Relaxed surfaces of Ba2SiGe3 (R32)

Miller indices refer to the conventional cell with roughly a = 9.8 Å, c = 12.0 Å. A slab's termination, or an adsorbate's site, needn't be the most stable one. Unless it was free, the lattice is the bulk crystal's, which may come from another functional.

A (11-23) slab (32 Ba, 48 Ge and 16 Si atoms), relaxed in r2SCAN+rVV10 with the first 40 atoms held:
96
Lattice="13.7172 0 0 -0.0574 15.2848 0 0 0 28.1091" pbc="T T F"
Si 4.677 13.178 12.037
Si 11.535 13.178 12.037
Ge 6.333 15.002 12.217
Ge 13.191 15.002 12.217
Ba 6.744 3.103 12.377
Ba 13.602 3.103 12.377
Ba 5 6.931 12.364
Ba 11.858 6.931 12.364
Si 1.895 8.312 12.718
Si 8.753 8.312 12.718
Ge 5.333 10.933 12.83
Ge 12.192 10.933 12.83
Ba 3.315 0.793 13.154
Ba 10.173 0.793 13.154
Ba 1.572 12.291 13.154
Ba 8.431 12.291 13.154
Ge 2.98 4.17 13.325
Ge 9.839 4.17 13.325
Ge 1.239 6.044 13.442
Ge 8.097 6.044 13.442
Ge 3.591 9.51 14.055
Ge 10.45 9.51 14.055
Ge 0.239 0.501 14.55
Ge 7.098 0.501 14.55
Si 4.677 4.023 15.114
Si 11.535 4.023 15.114
Ge 6.333 5.846 15.295
Ge 13.191 5.846 15.295
Ba 4.942 13.06 15.441
Ba 11.801 13.06 15.441
Ba 6.686 9.232 15.455
Ba 13.545 9.232 15.455
Si 1.838 14.442 15.796
Si 8.696 14.442 15.796
Ge 5.333 1.778 15.907
Ge 12.192 1.778 15.907
Ba 1.572 3.136 16.231
Ba 8.431 3.136 16.231
Ba 3.257 6.923 16.231
Ba 10.116 6.923 16.231
Ge 10.239 12.637 8.022
Ge 0.2 3.278 8.469
Ge 7.002 3.258 8.48
Ba 11.725 0.863 9.077
Si 11.847 7.02 9.138
Si 4.976 7.058 9.139
Ge 6.616 8.828 9.069
Ge 13.511 8.781 9.092
Ba 4.814 0.846 9.179
Ba 6.801 12.263 9.269
Ba 13.482 12.224 9.369
Ge 5.323 4.788 9.59
Ge 12.201 4.757 9.567
Ba 1.716 6.018 9.731
Ba 8.55 6.022 9.703
Si 1.826 2.222 9.831
Si 8.732 2.295 9.783
Ba 10.216 9.811 9.983
Ba 3.389 9.893 10.134
Ge 3.144 13.276 10.094
Ge 9.949 13.424 10.211
Ge 1.312 15.125 10.285
Ge 8.067 15.241 10.301
Ge 3.674 3.402 10.992
Ge 10.546 3.405 10.994
Ge 7.096 9.649 11.43
Ge 0.219 9.618 11.452
Ge 9.817 10.32 16.486
Ge 2.922 10.35 16.469
Ge 1.121 12.209 16.512
Ge 8.013 12.183 16.494
Ge 10.425 0.371 17.123
Ge 3.562 0.385 17.161
Ge 0.167 6.662 17.603
Ge 6.967 6.561 17.651
Si 11.625 10.179 18.245
Si 4.73 10.261 18.175
Ba 6.761 0.093 18.447
Ba 13.588 0.172 18.491
Ge 6.529 11.92 18.601
Ge 13.316 12.012 18.582
Ba 5.04 3.93 18.86
Ba 11.819 4.225 18.888
Si 8.557 5.268 18.923
Ge 12.012 7.843 18.949
Si 1.709 5.33 18.976
Ge 5.173 8.001 19.02
Ba 3.14 13.046 19.136
Ba 10.008 12.977 19.11
Ba 8.485 8.895 19.392
Ba 1.422 9.133 19.4
Ge 3.059 1.22 19.506
Ge 10.005 1.216 19.484
Ge 8.338 3.021 19.534
Ge 1.323 3.057 19.501
Ge 3.5 6.51 20.069

A (22-43) slab (20 Ba, 30 Ge and 10 Si atoms), relaxed in r2SCAN+rVV10 with the first 24 atoms held:
60
Lattice="9.74 0 0 -4.7892 16.0295 0 0 0 26.1348" pbc="T T F"
Ba 3.724 1.113 11.21
Ge 6.177 4.287 11.214
Ge 1.364 13.91 11.214
Ge 3.724 4.602 11.879
Ge 6.881 0.194 12.036
Si -1.878 8.169 12.033
Ba 0.081 2.934 12.261
Ba 1.308 6.958 12.271
Ba 0.121 10.929 12.271
Ge 7.891 5.736 12.457
Si -2.749 13.729 12.49
Ge 3.749 9.271 12.702
Ge 6.234 9.545 13.28
Ba 3.805 12.777 13.276
Ge -3.482 15.951 13.28
Ge 8.594 0.237 13.946
Si 2.992 3.804 14.099
Ge -2.778 11.858 14.102
Ba 6.178 2.593 14.337
Ba 4.991 6.564 14.337
Ba 0.162 14.599 14.328
Ge 3.021 1.371 14.524
Si 2.121 9.364 14.556
Ge -1.121 4.906 14.768
Si 2.894 0.752 8.103
Ba 4.506 3.69 8.235
Ba 0.158 11.458 8.288
Ge -1.928 14.335 8.289
Ba 1.278 15.576 8.337
Ge 8.476 1.998 8.491
Si 2.378 6.38 8.578
Ge 1.235 2.302 8.843
Ba -0.926 5.457 9.019
Ge 1.248 8.454 9.141
Ge -1.298 8.814 9.747
Si 2.903 12.588 9.813
Ge 1.929 4.464 10.065
Ba 5.046 15.299 10.059
Ge 2.988 10.147 10.225
Ba 6.136 11.377 10.24
Ba 5.042 7.451 10.28
Si 6.952 2.085 10.388
Ge -1.111 13.651 10.611
Ge 1.371 5.164 15.385
Ba -0.991 8.344 15.635
Ge 1.325 11.48 15.563
Ge -1.122 11.848 15.992
Si 2.994 15.439 16.141
Ge 2.132 7.45 16.226
Ba -3.42 14.398 16.266
Ba 4.884 10.424 16.352
Ge 2.959 13.066 16.449
Ba -0.03 2.271 16.523
Si 7.094 4.864 16.673
Ge 3.527 1.031 16.966
Ge 6.051 0.837 17.101
Ba 3.733 4.404 17.648
Ge 6.369 6.909 17.703
Ge 4.133 7.711 17.674
Ge 6.68 3.014 18.106

A (31-42) slab (20 Ba, 30 Ge and 10 Si atoms), relaxed in r2SCAN+rVV10 with the first 24 atoms held:
60
Lattice="6.8586 0 0 0.2295 21.742 0 0 0 26.5973" pbc="T T F"
Ge 3.936 16.028 11.249
Si 2.239 17.82 11.346
Ge 1.525 12.402 11.393
Ba 1.974 21.209 11.691
Ge 6.562 4.723 12.107
Ba 3.487 3.3 12.207
Ba 0.115 8.726 12.227
Ge 3.21 7.301 12.312
Ba 5.286 12.539 12.782
Ge 5.677 15.89 13.122
Si 5.078 21.373 13.108
Ge 0.583 17.752 13.177
Ge 3.878 9.52 13.413
Si 2.182 11.312 13.509
Ge 1.468 5.894 13.556
Ba 1.916 14.701 13.854
Ge 6.734 19.957 14.27
Ba 0.057 2.217 14.39
Ba 3.659 18.533 14.371
Ge 3.152 0.792 14.476
Ba 5.229 6.031 14.946
Ge 5.62 9.381 15.285
Ge 0.526 11.243 15.34
Si 5.021 14.865 15.271
Ba 0.266 21.611 7.991
Ge 3.555 20.247 8.328
Ba 5.213 3.804 8.613
Ge 5.309 7.239 8.78
Ge 3.523 0.923 8.904
Ge 0.252 8.984 8.925
Si 1.814 2.715 9.019
Si 5.213 12.846 9.034
Ge 1.631 18.919 9.284
Ba 1.722 6.069 9.556
Ba 3.468 10.015 9.679
Ge 6.75 11.192 9.845
Ba 0.421 15.309 9.849
Ge 3.352 13.756 10.137
Ba 5.395 18.964 10.713
Ge 5.399 0.693 10.904
Si 4.926 6.158 10.946
Ge 0.396 2.512 11.025
Ge 3.815 3.011 15.58
Si 2.041 4.757 15.727
Ge 1.64 21.114 15.706
Ba 1.879 8.263 15.959
Ge 6.769 13.522 16.43
Ge 3.437 16.03 16.733
Ba 3.866 11.938 16.777
Ba 7.021 17.256 16.896
Ba 5.34 21.179 17.069
Si 4.992 8.292 17.349
Ge 5.317 2.795 17.636
Ge 0.267 4.635 17.608
Ge 1.791 14.404 17.702
Ge 3.799 18.251 17.664
Si 2.11 19.973 17.817
Ba 1.806 1.704 18.021
Ge 6.814 7.032 18.339
Ba 3.582 5.626 18.654

A (32-51) slab (24 Ba, 36 Ge and 12 Si atoms), relaxed in r2SCAN+rVV10 with the first 30 atoms held:
72
Lattice="6.8586 0 0 0.2869 24.8227 0 0 0 27.8595" pbc="T T F"
Si 4.849 1.005 11.69
Ba 5.229 7.663 11.79
Ba 3.601 13.864 11.756
Ba 0.057 3.837 12.251
Ba 1.859 10.03 12.26
Ge 1.583 16.721 12.38
Ge 3.152 2.484 12.707
Ge 0.641 22.351 12.703
Si 2.124 6.669 12.813
Ge 5.735 20.539 13.137
Ge 3.821 4.914 13.189
Ge 6.792 24.765 13.182
Si 4.964 10.559 13.585
Ba 5.344 17.216 13.685
Ba 3.716 23.418 13.651
Ba 0.172 13.39 14.146
Ba 1.974 19.583 14.155
Ge 1.411 1.451 14.275
Ge 0.469 7.081 14.598
Ge 3.267 12.037 14.601
Si 2.239 16.222 14.708
Ge 5.563 5.27 15.032
Ge 6.62 9.496 15.077
Ge 3.936 14.467 15.083
Ba 3.544 8.148 15.546
Si 5.078 20.112 15.479
Ba 5.172 1.947 15.58
Ba 1.802 4.314 16.05
Ba 0.287 22.944 16.041
Ge 1.525 11.005 16.17
Si 5.233 7.19 8.295
Ba 0.204 9.898 8.352
Ge 0.087 3.111 9.048
Ge 3.165 8.041 9.026
Ge 6.603 5.46 9.223
Ge 3.775 10.545 9.226
Ge 5.118 1.399 9.277
Si 2.228 12.381 9.327
Ba 3.393 4.368 9.553
Si 4.992 16.164 9.967
Ba 5.443 22.914 10.036
Ba 0.293 18.953 10.313
Ba 1.646 0.511 10.37
Ge 1.313 7.108 10.446
Ge 0.322 12.789 10.635
Ge 3.404 17.781 10.73
Si 2.143 21.944 10.772
Ge 6.831 15.256 11.139
Ge 5.553 10.945 11.232
Ge 3.919 20.233 11.24
Ge 3.321 21.616 16.44
Ge 0.517 16.569 16.607
Si 2.054 0.949 16.656
Ge 4.101 24.016 16.931
Ge 5.536 14.82 17.076
Ge 6.805 19.056 17.062
Si 4.905 4.89 17.347
Ba 3.663 17.692 17.367
Ba 5.223 11.419 17.46
Ba 1.932 13.817 17.809
Ge 1.8 20.488 18.202
Ba 6.902 7.647 18.279
Ge 0.286 1.35 18.434
Ge 3.309 6.347 18.54
Si 2.002 10.466 18.508
Ge 6.633 3.853 18.846
Ge 3.682 8.734 18.772
Ba 5.319 21.078 19.045
Ge 5.619 24.361 18.98
Ba 3.623 2.557 19.385
Ba 2.077 23.551 19.524
Ge 1.558 5.175 19.893

A (32-51) slab (24 Ba, 36 Ge and 12 Si atoms), relaxed in r2SCAN+rVV10 with the first 30 atoms held:
72
Lattice="6.8586 0 0 0.2869 24.8227 0 0 0 27.8595" pbc="T T F"
Si 4.849 1.005 11.69
Ba 5.229 7.663 11.79
Ba 3.601 13.864 11.756
Ba 0.057 3.837 12.251
Ba 1.859 10.03 12.26
Ge 1.583 16.721 12.38
Ge 3.152 2.484 12.707
Ge 0.641 22.351 12.703
Si 2.124 6.669 12.813
Ge 5.735 20.539 13.137
Ge 3.821 4.914 13.189
Ge 6.792 24.765 13.182
Si 4.964 10.559 13.585
Ba 5.344 17.216 13.685
Ba 3.716 23.418 13.651
Ba 0.172 13.39 14.146
Ba 1.974 19.583 14.155
Ge 1.411 1.451 14.275
Ge 0.469 7.081 14.598
Ge 3.267 12.037 14.601
Si 2.239 16.222 14.708
Ge 5.563 5.27 15.032
Ge 6.62 9.496 15.077
Ge 3.936 14.467 15.083
Ba 3.544 8.148 15.546
Si 5.078 20.112 15.479
Ba 5.172 1.947 15.58
Ba 1.802 4.314 16.05
Ba 0.287 22.944 16.041
Ge 1.525 11.005 16.17
Si 5.242 7.188 8.339
Ba 0.197 9.904 8.347
Ge 0.109 3.107 9.034
Ge 3.157 8.047 9.006
Ge 6.627 5.456 9.23
Ge 3.783 10.566 9.234
Ge 5.148 1.398 9.281
Si 2.222 12.381 9.307
Ba 3.401 4.365 9.546
Si 4.993 16.174 9.989
Ba 5.449 22.923 10.035
Ba 0.286 18.952 10.312
Ba 1.654 0.51 10.384
Ge 1.325 7.107 10.449
Ge 0.34 12.788 10.662
Ge 3.415 17.787 10.765
Si 2.135 21.939 10.773
Ge 6.833 15.25 11.144
Ge 5.554 10.956 11.238
Ge 3.927 20.241 11.236
Ge 3.323 21.612 16.437
Ge 0.519 16.567 16.594
Si 2.059 0.941 16.651
Ge 4.109 24.011 16.925
Ge 5.535 14.819 17.076
Ge 6.805 19.052 17.065
Si 4.924 4.88 17.347
Ba 3.662 17.697 17.371
Ba 5.231 11.421 17.46
Ba 1.932 13.819 17.813
Ba 6.889 7.667 18.241
Ge 1.799 20.493 18.201
Ge 0.303 1.358 18.42
Ge 3.335 6.331 18.537
Si 2.021 10.466 18.505
Ge 3.688 8.732 18.787
Ge 6.633 3.839 18.89
Ba 5.319 21.09 19.046
Ge 5.616 24.385 18.976
Ba 3.591 2.592 19.387
Ba 2.082 23.562 19.513
Ge 1.539 5.259 19.884

A (12-35) slab (24 Ba, 36 Ge and 12 Si atoms), relaxed in r2SCAN+rVV10 with the first 30 atoms held:
72
Lattice="6.8586 0 0 -0.0574 24.6334 0 0 0 27.8901" pbc="T T F"
Ge 0.296 2.844 11.719
Ba 1.63 14.716 11.806
Ba 6.744 20.862 11.797
Ba 5.057 0.028 12.262
Ba 3.315 18.474 12.279
Ge 3.649 11.844 12.352
Si 4.734 6.268 12.718
Si 1.952 1.355 12.786
Ge 2.98 21.802 12.871
Ge 6.39 8.054 13.125
Ge 5.391 3.941 13.224
Ge 1.239 23.647 13.221
Ge 0.239 18.009 13.628
Ba 1.63 5.248 13.715
Ba 6.744 11.394 13.707
Ba 3.315 9.005 14.189
Ba 5 15.193 14.171
Ge 3.649 2.376 14.262
Si 4.677 21.433 14.627
Si 1.895 16.52 14.696
Ge 2.98 12.334 14.781
Ge 6.333 23.219 15.034
Ge 1.239 14.179 15.131
Ge 5.333 19.106 15.134
Ge 0.239 8.541 15.538
Ba 6.744 1.925 15.616
Ba 1.572 20.413 15.625
Ba 5 5.725 16.081
Ba 3.257 24.17 16.098
Ge 3.591 17.541 16.171
Ge 0.181 21.58 7.92
Ba 6.758 15.309 8.302
Ba 4.866 19.097 8.377
Ba 3.48 12.836 8.79
Ge 3.226 16.099 8.863
Si 5.03 0.583 9.073
Si 1.858 20.392 9.108
Ge 5.337 22.909 9.222
Ge 6.664 2.366 9.251
Ge 1.415 17.976 9.297
Ba 1.697 24.148 9.535
Ge 0.151 12.256 9.642
Ba 6.789 5.661 10.052
Ba 3.457 3.247 10.427
Ba 5.05 9.49 10.445
Ge 3.674 21.37 10.467
Ge 3.194 6.642 10.802
Si 1.885 10.874 10.792
Si 4.682 15.733 10.842
Ge 1.378 8.454 11.126
Ge 6.399 17.52 11.144
Ge 5.46 13.445 11.377
Si 4.759 12.064 16.523
Ge 2.861 2.942 16.7
Si 1.751 7.172 16.813
Ge 1.196 4.848 16.938
Ge 5.267 9.72 17.069
Ge 6.529 13.73 17.13
Ba 6.796 17.147 17.464
Ge 0.191 23.726 17.462
Ba 1.554 10.777 17.587
Ba 3.243 14.714 17.842
Ge 3.673 8.006 17.907
Si 4.745 2.622 18.192
Ba 5.131 20.835 18.235
Ge 3.151 18.089 18.613
Si 1.77 22.261 18.644
Ge 6.727 3.764 18.79
Ge 1.456 19.898 18.863
Ge 5.303 0.35 18.975
Ba 1.792 1.242 19.65
Ge 3.666 23.199 19.783

A (10-11) slab (8 Ba, 12 Ge and 4 Si atoms), relaxed in r2SCAN+rVV10 with the first 10 atoms held:
24
Lattice="6.8586 0 0 -0.0574 6.8584 0 0 0 28.5084" pbc="T T F"
Ba 1.63 1.815 11.697
Ge 5.391 0.456 12.017
Si 1.895 4.922 13.094
Ba 5 3.529 13.396
Ge 3.591 6.592 13.75
Ge 1.239 3.22 14.758
Ba 6.744 0.114 15.126
Ge 2.98 1.493 15.495
Ge 6.333 3.874 16.503
Ba 3.257 5.256 16.856
Ge 1.339 2.808 8.054
Ba 6.427 0.143 8.276
Ge 3.286 1.458 8.497
Ge 6.404 3.795 9.558
Ba 3.246 5.066 9.931
Si 4.701 2.131 10.396
Ge 0.213 5.538 11.363
Si 4.703 2.142 17.169
Ge 0.202 5.641 18.139
Ba 1.652 1.712 18.648
Ge 5.294 0.503 18.952
Si 1.627 4.945 20.015
Ba 5.351 3.664 20.291
Ge 3.508 6.283 20.46

A (10-14) slab (16 Ba, 24 Ge and 8 Si atoms), relaxed in r2SCAN+rVV10:
48
Lattice="9.6589 0 0 0 11.8463 0 0 0 26.2181" pbc="T T F"
Ge 3.693 1.073 8.329
Ba 1.718 3.878 8.254
Ge 3.206 6.744 8.619
Ba 6.992 2.162 8.701
Si 4.956 10.944 8.721
Ge 7.208 5.582 8.783
Ge 7.375 10.656 8.874
Ba 9.585 7.945 8.969
Ge 3.155 9.232 9.031
Si 4.873 5.161 9.2
Ba 0.939 11.728 9.695
Ge 4.232 2.944 10.061
Ge 8.923 5.133 10.589
Ba 5.87 8.072 10.721
Si 9.65 2.835 11.038
Ge 7.937 10.601 11.355
Ge 2.434 9.501 11.615
Ge 2.361 2.397 11.683
Ba 2.396 5.995 11.792
Ba 4.855 0.153 11.854
Ge 8.035 1.237 12.034
Si 0.059 9.093 12.23
Ba 6.199 4.156 12.372
Ge 8.942 6.792 12.677
Ge 4.112 9.158 13.541
Ba 1.369 11.794 13.846
Si 4.888 6.857 13.988
Ge 3.206 2.867 14.184
Ba 0.026 3.95 14.364
Ba 7.225 9.955 14.426
Ge 7.19 1.707 14.535
Ge 7.264 6.449 14.603
Ge 3.108 5.349 14.864
Si 4.82 1.269 15.18
Ba 1.041 7.878 15.498
Ge 4.093 10.817 15.629
Ge 9.062 1.16 16.157
Ba 5.768 4.222 16.523
Si 0.043 10.789 17.018
Ge 7.984 6.718 17.187
Ba 4.755 8.005 17.249
Ge 2.546 5.294 17.344
Ge 2.378 10.368 17.436
Ba 2.162 1.942 17.517
Si 0.127 5.006 17.497
Ge 8.036 9.206 17.599
Ge 8.523 3.031 17.889
Ba 6.548 0.226 17.964
